Relaxed surfaces of PrAsO4 (I41/a)

Miller indices refer to the conventional cell with roughly a = 5.2 Å, c = 11.7 Å. A slab's termination, or an adsorbate's site, needn't be the most stable one. Unless it was free, the lattice is the bulk crystal's, which may come from another functional.

A (001) slab (4 As, 16 O and 4 Pr atoms), relaxed in r2SCAN:
24
Lattice="5.1448 0 0 0 5.1448 0 0 0 26.16" pbc="T T F"
O 3.398 2.677 7.789
O 1.747 5.04 7.789
Pr 0 1.286 8.714
As 2.572 3.859 8.656
O 1.336 3.096 9.579
O 3.809 4.622 9.579
O 1.3 0.592 10.721
O 3.844 1.98 10.721
As 2.572 1.286 11.608
Pr 0 3.859 11.61
O 3.253 0.025 12.511
O 1.892 2.548 12.511
O 0.681 0.025 13.649
O 4.464 2.548 13.649
Pr 2.572 3.859 14.55
As 0 1.286 14.552
O 3.873 0.592 15.439
O 1.272 1.98 15.439
O 3.908 3.096 16.581
O 1.237 4.622 16.581
Pr 2.572 1.286 17.446
As 0 3.859 17.504
O 0.825 2.677 18.371
O 4.32 5.04 18.371

A (001) slab (6 As, 24 O and 6 Pr atoms), relaxed in r2SCAN with the first 16 atoms held:
36
Lattice="5.1448 0 0 0 5.1448 0 0 0 32.0297" pbc="T T F"
O 3.251 0.025 12.51
O 1.894 2.548 12.51
O 0.678 0.025 13.65
O 4.467 2.548 13.65
As 0 1.286 14.547
Pr 2.572 3.859 14.547
O 3.883 0.608 15.445
O 1.261 1.964 15.445
O 3.883 3.18 16.585
O 1.261 4.537 16.585
Pr 2.572 1.286 17.482
As 0 3.859 17.482
O 0.678 2.597 18.38
O 4.467 5.12 18.38
O 3.251 2.597 19.519
O 1.894 5.12 19.519
O 3.397 2.677 7.787
O 1.748 5.04 7.787
Pr 0 1.286 8.713
As 2.572 3.859 8.654
O 1.337 3.096 9.578
O 3.808 4.621 9.578
O 1.3 0.593 10.719
O 3.844 1.98 10.719
As 2.572 1.286 11.606
Pr 0 3.859 11.61
Pr 0 1.286 20.42
As 2.572 3.859 20.424
O 1.3 3.165 21.311
O 3.844 4.552 21.311
O 1.337 0.524 22.451
O 3.808 2.049 22.451
Pr 0 3.859 23.317
As 2.572 1.286 23.376
O 3.397 0.105 24.243
O 1.748 2.467 24.243
